Relaxed structures from a DFT study of an O vacancy near the interface of amorphous HfO2 on amorphous InGaZnO4

They can include metastable forms and reference structures, such as a clean host or a free molecule. Learned potentials proposed many of the starting structures, and made any amorphous part.

A periodic cell (Ga20Hf40In20O159Zn20), relaxed in HSE06:
259
Lattice="11 0 0 0 11 0 0 0 26.3517" pbc="T T T"
O 6.079 8.405 0.045
O 7.898 1.104 0.08
In 1.783 9.199 0.188
O 4.405 5.676 0.428
O 5.215 0.085 0.474
O 3.519 8.245 0.695
Ga 0.75 4.38 0.767
In 9.614 2.09 0.946
O 0.576 7.501 0.853
Zn 5.207 2.034 1.037
Zn 7.075 7.424 1.443
O 9.057 7.442 1.5
O 7.541 9.775 1.542
O 7.333 5.404 1.679
In 1.855 0.937 1.832
Ga 9.257 5.354 1.833
In 4.949 9.525 1.806
O 0.74 10.082 1.82
O 0.707 2.726 1.945
In 9.618 9.621 1.867
Zn 7.255 0.624 2.066
O 1.874 5.284 2.068
O 3.596 2.101 2.193
In 3.684 6.562 2.181
O 6.566 2.404 2.451
Ga 0.732 6.741 2.505
O 9.296 0.717 2.621
O 9.219 3.544 2.661
O 5.456 7.671 2.724
O 3.246 10.406 2.759
Zn 2.97 3.736 2.908
Zn 6.294 4.264 2.916
O 2.031 7.792 3.165
O 5.847 10.824 3.419
O 4.545 4.85 3.47
O 10.374 5.984 3.526
Ga 1.74 9.587 3.545
Zn 4.227 0.909 3.682
In 0.095 3.803 3.741
Zn 8.123 2.445 3.922
O 10.119 9.187 3.896
O 1.209 0.49 4.048
In 10.187 0.285 4.586
O 1.97 3.993 4.588
O 7.657 5.992 4.572
In 9.132 7.506 4.627
In 5.802 7.169 4.725
Ga 6.853 10.354 4.844
O 3.708 6.826 4.937
O 7.299 8.621 4.962
O 6.776 3.269 5.104
O 8.18 0.668 5.219
O 10.252 2.587 5.181
O 3.735 1.647 5.394
O 2.1 9.411 5.417
In 3.636 4.826 5.53
Ga 7.247 4.818 5.939
In 2.018 0.568 6.07
Zn 5.417 2.129 6.081
Ga 3.029 8.002 6.126
O 5.998 0.064 6.332
O 5.63 5.618 6.321
O 9.944 7.455 6.534
O 10.968 10.684 6.48
O 4.765 8.469 6.72
Zn 0.413 8.751 6.809
Ga 10.653 3.008 6.927
Ga 7.734 0.954 7.088
O 8.328 4.877 7.434
O 1.842 7.394 7.369
O 0.077 4.715 7.453
Ga 4.88 10.136 7.474
O 1 1.864 7.596
O 3.304 4.482 7.55
Ga 9.775 6.039 7.643
O 6.468 2.214 7.723
Zn 5.551 6.965 7.736
O 3.134 10.687 7.704
O 9.197 2.142 7.754
Zn 1.757 5.576 8.088
O 8.458 10.562 8.054
In 10.391 0.352 8.422
O 7.178 7.281 8.709
O 0.596 9.504 8.84
In 7.805 3.426 8.941
O 5.75 10.398 9.04
Zn 2.033 2.233 9.154
Ga 4.212 4.518 9.247
O 4.499 6.418 9.258
In 7.551 9.191 9.278
Ga 2.376 9.982 9.264
O 10.249 6.642 9.365
Zn 5.501 1.373 9.459
O 3.932 2.672 9.548
O 6.104 4.469 9.996
O 3.631 8.889 10.017
O 2.384 5.385 10.1
Ga 10.892 8.311 10.085
O 2.147 0.453 10.281
O 7.173 1.944 10.304
O 10.086 0.879 10.382
Ga 3.147 7.119 10.543
O 8.996 3.947 10.627
In 6.312 6.59 10.556
O 9.267 9.002 10.602
Ga 9.605 5.674 10.813
O 1.356 2.738 10.936
O 1.389 7.894 11.078
O 6.475 8.769 11.092
Ga 4.904 9.823 11.123
O 5.017 0.652 11.298
In 8.339 0.678 11.39
Zn 0.638 0.615 11.553
In 3.375 1.84 11.573
Ga 1.691 4.394 11.623
O 8.154 6.424 11.625
Zn 6.769 3.358 11.705
O 10.993 5.199 11.912
O 4.529 6.724 11.863
O 3.473 3.914 12.151
In 9.852 3.247 12.5
In 8.576 8.448 12.546
O 0.285 9.956 12.571
O 4.235 9.414 12.808
O 7.928 2.175 12.905
Ga 4.441 5.225 12.893
Ga 1.046 8.332 12.965
O 8.088 10.508 13.022
O 6.163 4.529 13.149
O 10.778 1.57 13.189
O 2.643 1.032 13.33
O 10.382 7.484 13.34
O 2.002 6.715 13.462
Zn 5.531 8.285 13.537
O 1.161 3.92 13.597
Zn 7.736 5.8 13.711
O 7.229 7.642 13.84
O 9.384 4.625 13.993
Zn 10.28 10.733 13.963
Hf 0.229 5.734 14.13
Zn 3.264 10.336 14.16
Hf 1.432 2.131 14.477
Hf 7.421 0.989 14.645
O 4.249 5.54 14.716
O 1.839 8.873 14.751
O 5.652 2.28 15.098
Hf 2.978 7.163 15.281
Hf 5.654 4.258 15.413
O 4.708 8.229 15.354
O 8.967 10.913 15.395
O 0.664 0.335 15.52
O 8.437 2.38 15.72
O 7.335 5.204 15.653
O 6.086 10.855 15.738
O 1.643 5.684 15.835
O 2.873 2.639 15.856
O 0.1 2.813 15.939
O 10.198 6.035 15.904
O 3.345 10.759 16.066
Hf 9.173 4.299 16.193
Hf 4.512 1.287 16.543
Hf 10.002 1.185 16.581
Hf 1.306 9.758 16.729
Hf 5.83 9.07 16.805
O 7.502 8.081 16.941
O 2.39 7.883 17.149
O 10.795 8.287 17.136
O 5.381 4.317 17.349
Hf 0.581 6.435 17.445
Hf 1.752 3.382 17.487
O 10.867 4.367 17.653
O 10.476 10.631 17.822
O 5.082 7.444 17.941
O 8.292 4.655 17.95
O 5.831 1.5 18.06
Hf 9.031 8.787 18.145
Hf 6.723 6.135 18.18
O 9.322 2.003 18.298
O 3.456 2.315 18.273
O 2.253 10.294 18.363
O 5.09 9.953 18.545
O 2.082 5.179 18.563
O 7.947 10.429 18.567
O 1.019 2.014 18.665
Hf 3.529 8.536 19.036
Hf 5.197 3.243 19.169
O 8.102 7.223 19.207
Hf 9.807 3.801 19.299
O 10.573 6.177 19.316
Hf 9.667 0.44 19.648
Hf 2.532 0.874 19.702
O 5.811 5.319 19.715
O 1.653 7.811 19.706
Hf 6.296 0.286 19.765
O 9.97 8.999 19.977
O 6.816 2.538 20.187
O 4.535 1.306 20.392
Hf 1.359 5.817 20.383
O 8.604 4.805 20.513
O 0.519 0.2 20.611
O 2.975 9.955 20.637
O 9.7 2.225 20.742
O 0.389 4.087 20.723
O 4.236 7.625 20.685
O 4.154 3.858 20.81
O 8.095 0.205 20.919
Hf 9.236 6.715 20.904
Hf 0.782 9.157 21.06
O 2.25 2.044 21.4
O 5.969 9.966 21.471
Hf 4.636 5.747 21.616
Hf 7.509 3.601 21.745
O 0.134 7.062 21.756
Hf 0.359 2.314 21.88
O 7.902 7.871 21.859
O 2.506 5.954 22.009
Hf 4.106 2.364 22.336
O 6.481 5.256 22.288
Hf 4.158 9.257 22.273
Hf 7.9 9.816 22.391
O 2.059 8.696 22.624
O 10.066 9.62 22.57
O 8.921 5.67 22.809
O 3.996 0.265 22.874
O 6.151 2.472 22.899
O 5.087 7.438 23.104
O 8.728 2.935 23.215
O 4.119 4.309 23.226
O 0.585 0.9 23.453
O 0.405 3.476 23.529
Hf 1.471 6.975 23.485
Hf 7.245 6.76 23.557
O 8.506 0.189 24.006
O 7.328 8.802 24.13
O 3.23 2.168 24.346
Hf 9.632 4.518 24.349
Hf 10.407 10.5 24.362
Hf 7.345 2.017 24.547
O 3.95 9.292 24.525
O 6.106 0.351 24.576
O 0.031 6.091 24.663
O 2.925 6.371 24.715
Hf 4.104 0.267 24.895
O 5.898 5.886 24.878
O 0.551 8.722 24.864
Hf 1.157 2.168 24.994
Hf 3.918 4.346 25.19
O 8.516 6.331 25.213
Hf 4.58 7.425 25.298
O 8.126 3.68 25.506
O 5.482 3.103 25.796
Hf 7.236 10.081 25.786
O 10.832 0.866 25.938
O 10.635 3.393 25.92
Hf 10.045 7.454 25.906
O 9.32 9.416 25.935
O 2.16 3.757 26.032
O 2.38 0.312 26.133
Zn 6.719 4.791 26.265

A periodic cell (Ga20Hf40In20O159Zn20, charge +1, net moment 1 μB), relaxed in HSE06:
259
Lattice="11 0 0 0 11 0 0 0 26.3517" pbc="T T T"
O 6.014 8.363 0.025
O 7.831 0.964 0.078
In 1.726 9.136 0.13
O 4.251 5.638 0.436
O 5.162 0.015 0.452
O 3.423 8.162 0.684
In 9.488 2.298 0.83
O 0.41 7.472 0.807
Ga 1.225 4.09 0.886
Zn 5.211 1.964 0.995
Zn 6.977 7.428 1.447
O 8.942 7.112 1.482
O 7.588 9.651 1.557
In 1.891 0.886 1.798
O 6.979 5.338 1.794
In 4.836 9.439 1.751
In 9.644 9.84 1.817
O 0.736 10.084 1.75
Zn 7.22 0.539 2.025
O 0.805 2.675 2.063
O 3.655 1.994 2.218
O 1.604 5.303 2.158
In 3.573 6.425 2.25
O 6.618 2.362 2.364
Ga 0.579 6.845 2.488
O 9.261 0.908 2.574
O 9.283 3.788 2.596
Ga 8.665 5.566 2.606
O 5.364 7.629 2.715
O 3.211 10.324 2.764
Zn 6.009 4.081 2.97
O 1.943 7.798 3.138
O 5.878 10.713 3.369
O 4.322 4.752 3.533
Zn 3.067 3.182 3.562
O 10.337 6.099 3.618
Ga 1.674 9.579 3.575
Zn 4.273 0.714 3.684
In 0.15 3.944 3.733
Zn 8.176 2.478 3.788
O 10.151 9.315 3.827
O 1.228 0.5 4.018
O 7.821 6.063 4.369
In 10.21 0.43 4.586
In 5.759 7.336 4.723
In 9.192 7.718 4.739
O 1.893 4.009 4.824
O 6.786 3.391 4.921
O 3.667 6.916 4.917
Ga 6.881 10.418 4.851
O 7.323 8.68 5.028
O 10.236 2.676 5.12
O 8.183 0.738 5.192
O 3.723 1.762 5.224
O 2.074 9.444 5.436
In 3.614 4.974 5.614
Ga 7.323 4.903 5.802
Zn 5.427 2.227 5.995
In 2.016 0.63 6.067
O 5.745 5.781 6.196
Ga 3.034 8.069 6.168
O 5.942 0.171 6.255
O 10.973 10.774 6.47
O 9.977 7.576 6.61
O 4.8 8.527 6.685
Ga 10.692 3.095 6.879
Zn 0.462 8.846 6.88
Ga 7.762 1.059 7.066
O 8.348 4.957 7.334
O 1.883 7.456 7.429
Ga 4.904 10.206 7.444
O 0.098 4.792 7.457
O 1.032 1.949 7.57
O 6.49 2.332 7.623
O 3.354 4.577 7.599
O 9.228 2.234 7.719
Ga 9.79 6.108 7.66
Zn 5.613 7.02 7.731
O 3.15 10.742 7.672
O 8.467 10.646 8.014
Zn 1.765 5.632 8.15
In 10.398 0.446 8.42
O 7.237 7.337 8.699
O 0.616 9.583 8.847
In 7.814 3.517 8.895
O 5.787 10.479 8.99
Zn 2.043 2.305 9.157
Ga 4.243 4.583 9.296
O 4.547 6.499 9.255
In 7.581 9.262 9.255
Ga 2.405 10.05 9.258
Zn 5.508 1.434 9.443
O 10.285 6.692 9.38
O 3.955 2.725 9.551
O 6.128 4.537 9.999
O 3.66 8.96 10.015
O 2.438 5.439 10.129
Ga 10.917 8.376 10.094
O 7.192 2.005 10.238
O 2.165 0.517 10.273
O 10.092 0.943 10.385
Ga 3.183 7.188 10.548
O 8.989 4.008 10.613
In 6.348 6.664 10.554
O 9.284 9.062 10.594
Ga 9.625 5.724 10.821
O 1.372 2.795 10.94
O 1.418 7.941 11.078
O 6.497 8.834 11.069
Ga 4.925 9.877 11.139
O 5.051 0.701 11.292
In 8.317 0.721 11.357
Zn 0.647 0.643 11.545
In 3.397 1.879 11.575
Ga 1.719 4.439 11.647
O 8.176 6.48 11.632
Zn 6.815 3.421 11.678
O 0.004 5.221 11.92
O 4.564 6.774 11.874
O 3.504 3.95 12.156
In 9.864 3.269 12.475
In 8.592 8.492 12.54
O 0.299 9.977 12.561
O 4.255 9.451 12.813
O 7.935 2.209 12.879
Ga 4.479 5.261 12.886
Ga 1.056 8.349 12.966
O 8.093 10.551 13.004
O 10.787 1.594 13.184
O 6.198 4.566 13.157
O 2.651 1.051 13.322
O 10.393 7.508 13.348
O 2.009 6.72 13.457
Zn 5.541 8.304 13.532
O 1.177 3.942 13.604
Zn 7.759 5.844 13.734
O 7.248 7.685 13.845
Zn 10.283 10.758 13.944
O 9.387 4.636 13.995
Hf 0.227 5.749 14.132
Zn 3.261 10.353 14.157
Hf 1.432 2.144 14.465
Hf 7.427 0.991 14.622
O 4.261 5.538 14.716
O 1.848 8.874 14.75
O 5.662 2.275 15.07
Hf 2.987 7.151 15.272
O 4.713 8.224 15.347
Hf 5.672 4.254 15.39
O 8.971 10.913 15.381
O 0.666 0.329 15.522
O 8.442 2.378 15.719
O 7.339 5.223 15.689
O 6.098 10.847 15.724
O 1.644 5.684 15.834
O 2.876 2.633 15.853
O 0.104 2.8 15.943
O 10.201 6.029 15.919
O 3.353 10.755 16.068
Hf 9.181 4.291 16.194
Hf 4.521 1.282 16.517
Hf 10.002 1.17 16.58
Hf 1.301 9.74 16.711
Hf 5.837 9.059 16.79
O 7.504 8.057 16.94
O 2.4 7.864 17.144
O 10.803 8.266 17.144
O 5.386 4.274 17.33
Hf 0.592 6.415 17.45
Hf 1.752 3.353 17.482
O 10.869 4.342 17.659
O 10.46 10.608 17.823
O 5.086 7.409 17.923
O 5.831 1.455 18.049
O 8.299 4.615 17.969
Hf 9.032 8.755 18.138
Hf 6.727 6.106 18.154
O 9.325 1.974 18.318
O 3.461 2.28 18.265
O 2.244 10.252 18.356
O 5.088 9.905 18.546
O 2.086 5.144 18.564
O 7.94 10.396 18.569
O 1.024 1.981 18.663
Hf 3.53 8.486 19.01
Hf 5.21 3.203 19.139
O 8.107 7.183 19.201
Hf 9.799 3.777 19.3
O 10.561 6.122 19.329
Hf 9.648 0.404 19.651
Hf 2.533 0.834 19.668
O 5.813 5.278 19.698
O 1.645 7.758 19.682
Hf 6.29 0.231 19.754
O 9.965 8.969 19.978
O 6.812 2.474 20.178
O 4.529 1.237 20.377
Hf 1.352 5.768 20.376
O 0.504 0.18 20.615
O 8.608 4.76 20.556
O 2.959 9.891 20.619
O 0.394 4.03 20.741
O 4.231 7.567 20.681
O 9.665 2.194 20.785
O 4.157 3.798 20.784
O 8.085 0.144 20.932
Hf 9.222 6.676 20.908
Hf 0.794 9.118 21.023
O 2.254 1.992 21.376
O 5.968 9.89 21.472
Hf 4.634 5.669 21.581
Hf 7.511 3.512 21.742
O 0.126 7.031 21.741
Hf 0.368 2.252 21.854
O 7.859 7.803 21.865
O 2.503 5.907 21.997
Hf 4.147 9.168 22.242
Hf 4.117 2.273 22.29
O 6.476 5.168 22.286
Hf 7.878 9.754 22.392
O 2.043 8.653 22.605
O 10.042 9.605 22.573
O 3.999 0.154 22.831
O 6.147 2.363 22.883
O 8.927 5.654 22.865
O 5.119 7.366 23.136
O 4.137 4.237 23.196
O 8.648 2.95 23.314
O 0.625 0.844 23.446
Hf 1.441 6.947 23.457
O 0.361 3.403 23.571
Hf 7.208 6.669 23.552
O 8.477 0.137 24.004
O 3.237 2.048 24.246
O 7.473 8.67 24.192
Hf 10.395 10.495 24.33
Hf 9.669 4.481 24.391
O 6.085 0.216 24.535
O 3.881 9.195 24.525
Hf 7.29 1.927 24.575
O 10.943 6.149 24.627
O 2.884 6.294 24.672
Hf 4.072 0.171 24.843
O 0.498 8.72 24.834
O 5.849 5.742 24.932
Hf 1.208 2.131 24.966
Hf 4.098 4.278 25.157
O 8.432 6.122 25.294
Hf 4.498 7.334 25.321
O 5.6 2.973 25.714
O 8.306 3.464 25.72
Hf 7.221 10.007 25.78
O 10.723 1.056 25.877
Hf 9.908 7.428 25.877
O 9.339 9.424 25.993
O 2.309 0.281 26.07
O 2.448 3.471 26.083
O 10.817 3.742 26.118
Zn 6.955 4.796 26.283
